Relaxed surfaces of TaTiFe6 (R-3m)

Miller indices refer to the conventional cell with roughly a = 4.8 Å, c = 47.0 Å. A slab's termination, or an adsorbate's site, needn't be the most stable one. Unless it was free, the lattice is the bulk crystal's, which may come from another functional.

A (0001) slab (18 Fe, 3 Ta and 3 Ti atoms, net moment 37.5 μB), relaxed in r2SCAN with the first 11 atoms held:
24
Lattice="4.8205 0 0 -2.4102 4.1747 0 0 0 28.5837" pbc="T T F"
Fe 0 1.378 11.295
Fe -1.217 3.486 11.295
Fe 1.217 3.486 11.295
Fe 0 0 13.281
Ta 2.41 1.392 13.288
Fe 0 2.783 13.294
Fe 0 1.405 15.281
Fe -1.194 3.472 15.281
Fe 1.194 3.472 15.281
Ta 2.41 1.392 16.622
Fe 0 0 17.198
Fe 2.41 0.022 7.464
Fe 1.224 2.076 7.464
Fe 3.597 2.076 7.464
Ti 0 0 8.792
Fe 0 2.783 9.369
Ta 2.41 1.392 9.961
Ti 0 2.783 17.67
Fe 1.212 0.7 19.157
Fe 3.609 0.7 19.157
Fe 2.41 2.776 19.157
Ti 0 2.783 20.608
Fe 2.41 1.392 21.229
Fe 0 0 21.259

A (10-11) slab (54 Fe, 9 Ta and 9 Ti atoms, net moment 111 μB), relaxed in r2SCAN with the first 26 atoms held:
72
Lattice="4.8205 0 0 -2.4102 15.7462 0 0 0 27.0288" pbc="T T F"
Fe 2.41 4.018 11.262
Fe 2.41 0.117 11.608
Ti 0 11.399 12.004
Fe 1.194 2.17 12.131
Fe 3.627 2.17 12.131
Fe 2.41 10.053 12.112
Ti 0 8.058 12.301
Fe 2.41 6.062 12.49
Fe -1.194 13.945 12.47
Fe 1.194 13.945 12.47
Ti 0 4.716 12.597
Fe 0 0.252 12.993
Fe 2.41 12.097 13.339
Fe 2.41 8.177 13.687
Ta 2.41 3.69 14.085
Fe 0 2.353 14.191
Fe -1.195 10.239 14.209
Fe 1.195 10.239 14.209
Ta 2.41 0.369 14.38
Fe 1.216 6.245 14.551
Fe 3.605 6.245 14.551
Fe 2.41 14.131 14.569
Ta 0 12.794 14.675
Fe 0 8.307 15.073
Fe 0 4.387 15.421
Fe 0 0.486 15.767
Fe 2.41 15.612 7.572
Fe 0 9.516 7.91
Fe 1.184 1.979 7.988
Fe 3.636 1.979 7.988
Ti 2.41 11.015 7.958
Fe 0 5.627 8.298
Fe -1.248 13.596 8.303
Fe 1.248 13.596 8.303
Ti 2.41 4.361 8.537
Ti 2.41 7.708 8.533
Fe 0 15.668 8.736
Fe 0 11.694 9.096
Fe 0 7.788 9.532
Fe 2.41 1.975 10.015
Ta 0 3.339 9.994
Fe -1.204 9.87 10.059
Fe 1.204 9.87 10.059
Ta 0 0.008 10.229
Fe 1.183 5.856 10.389
Fe 3.638 5.856 10.389
Fe 0 13.77 10.376
Ta 2.41 12.44 10.53
Fe 2.41 7.935 10.951
Ti 2.41 11.741 16.149
Fe 1.226 2.564 16.287
Fe 3.594 2.564 16.287
Fe 0 10.432 16.324
Ti 2.41 8.441 16.466
Fe -1.207 14.298 16.594
Fe 1.207 14.298 16.594
Fe 0 6.434 16.661
Ti 2.41 5.08 16.755
Fe 2.41 0.62 17.068
Fe 0 12.515 17.606
Fe 0 8.536 17.932
Ta 0 0.712 18.146
Ta 0 4.029 18.21
Fe 2.41 2.566 18.445
Fe -1.249 10.634 18.422
Fe 1.249 10.634 18.422
Ta 2.41 13.283 18.64
Fe 1.227 6.522 18.687
Fe 3.594 6.522 18.687
Fe 0 14.731 18.781
Fe 2.41 8.616 19.173
Fe 2.41 4.621 19.527

A (01-12) slab (54 Fe, 9 Ta and 9 Ti atoms, net moment 109.1 μB), relaxed in r2SCAN with the first 26 atoms held:
72
Lattice="4.8205 0 0 0 15.9296 0 0 0 27.2346" pbc="T T F"
Fe 2.41 5.26 11.56
Fe 0 13.235 11.564
Ti 0 7.235 11.899
Ta 2.41 15.2 11.899
Fe 0 1.236 12.234
Fe 2.41 9.211 12.237
Ta 2.41 2.553 12.481
Ti 0 10.539 12.485
Fe 2.41 6.989 13.268
Fe 0 14.951 13.268
Fe 1.216 4.898 13.598
Fe 3.605 4.898 13.598
Fe 1.194 12.874 13.599
Fe 3.627 12.874 13.599
Fe 0 2.878 13.952
Fe 2.41 10.864 13.956
Fe 1.217 0.867 14.309
Fe 3.604 0.867 14.309
Fe 1.195 8.843 14.31
Fe 3.626 8.843 14.31
Fe 0 6.753 14.64
Fe 2.41 14.72 14.64
Ti 2.41 3.203 15.423
Ta 0 11.188 15.427
Fe 0 4.53 15.671
Fe 2.41 12.506 15.674
Fe 0 6.064 7.483
Fe 2.41 1.827 8.009
Fe 0 9.83 8.064
Ta 0 0.23 8.294
Ti 2.41 7.985 8.254
Ta 0 3.277 8.505
Ti 2.41 11.252 8.475
Fe 0 7.723 9.179
Fe 2.41 15.68 9.282
Fe 1.199 5.596 9.438
Fe 3.622 5.596 9.438
Fe 1.223 13.622 9.381
Fe 3.597 13.622 9.381
Fe 2.41 3.585 9.771
Fe 0 11.595 9.77
Fe 1.204 9.595 10.228
Fe 3.617 9.595 10.228
Fe 1.207 1.616 10.258
Fe 3.613 1.616 10.258
Fe 2.41 7.472 10.567
Fe 0 15.425 10.613
Ti 0 3.956 11.346
Ta 2.41 11.955 11.301
Ti 2.41 6.483 16.027
Ta 0 14.43 16.025
Fe 2.41 0.497 16.343
Fe 0 8.447 16.362
Ta 0 1.815 16.542
Ti 2.41 9.772 16.55
Fe 0 6.244 17.459
Fe 2.41 14.237 17.453
Fe 1.201 4.151 17.703
Fe 3.62 4.151 17.703
Fe 1.213 12.137 17.723
Fe 3.607 12.137 17.723
Fe 2.41 2.201 18.065
Fe 0 10.108 18.091
Fe 1.166 0.196 18.413
Fe 3.655 0.196 18.413
Fe 1.25 8.094 18.436
Fe 3.571 8.094 18.436
Fe 2.41 5.982 18.72
Fe 0 14.032 18.652
Ti 0 2.465 19.315
Ta 2.41 10.362 19.312
Fe 0 11.612 19.808

A (10-14) slab (54 Fe, 9 Ta and 9 Ti atoms, net moment 110.4 μB), relaxed in r2SCAN with the first 28 atoms held:
72
Lattice="4.8205 0 0 0 16.643 0 0 0 26.7099" pbc="T T F"
Ta 0 0 11.388
Fe 2.41 4.151 11.391
Ti 0 8.321 11.388
Fe 2.41 12.492 11.384
Fe 2.41 6.436 12.07
Fe 2.41 14.769 12.067
Ti 0 5.16 12.51
Ta 0 13.501 12.503
Fe 2.41 0.46 12.701
Fe 1.194 2.579 12.695
Fe 3.627 2.579 12.695
Fe 2.41 8.783 12.7
Fe 1.195 10.911 12.69
Fe 3.626 10.911 12.69
Fe 0 0.937 14.009
Fe 1.216 7.128 14.02
Fe 3.605 7.128 14.02
Fe 0 9.256 14.009
Fe 1.217 15.46 14.015
Fe 3.604 15.46 14.015
Ta 2.41 4.538 14.207
Ti 2.41 12.879 14.2
Fe 0 3.27 14.643
Fe 0 11.603 14.64
Ta 2.41 1.396 15.322
Fe 0 5.547 15.326
Ti 2.41 9.718 15.322
Fe 0 13.888 15.319
Fe 0 11.269 7.5
Ta 2.41 15.263 8.015
Fe 0 13.514 8.072
Fe 0 4.115 8.151
Fe 1.175 1.334 8.635
Fe 3.645 1.334 8.635
Ta 2.41 12.14 8.624
Fe 0 7.408 8.739
Ti 2.41 3.716 8.757
Fe 1.179 9.59 8.755
Fe 3.642 9.59 8.755
Fe 0 15.847 8.901
Fe 1.172 5.694 9.99
Fe 3.649 5.694 9.99
Fe 2.41 7.846 9.991
Fe 1.175 14.082 10.12
Fe 3.646 14.082 10.12
Fe 2.41 16.262 10.15
Ti 0 11.478 10.278
Ta 0 3.081 10.382
Fe 2.41 1.893 10.684
Fe 2.41 10.199 10.692
Fe 0 7.81 16.014
Fe 0 16.188 16.015
Ti 2.41 6.578 16.425
Ta 2.41 14.883 16.371
Fe 0 10.144 16.591
Fe 1.232 12.327 16.615
Fe 3.588 12.327 16.615
Fe 0 1.835 16.744
Fe 1.221 3.969 16.657
Fe 3.599 3.969 16.657
Fe 2.41 2.202 17.845
Fe 2.41 10.645 17.885
Fe 1.229 0.044 17.989
Fe 3.591 0.044 17.989
Fe 1.216 8.533 17.984
Fe 3.604 8.533 17.984
Ti 0 14.277 18.016
Ta 0 6.021 18.056
Fe 2.41 13.174 18.515
Fe 2.41 4.698 18.627
Ti 0 11.137 18.737
Fe 2.41 6.878 19.197
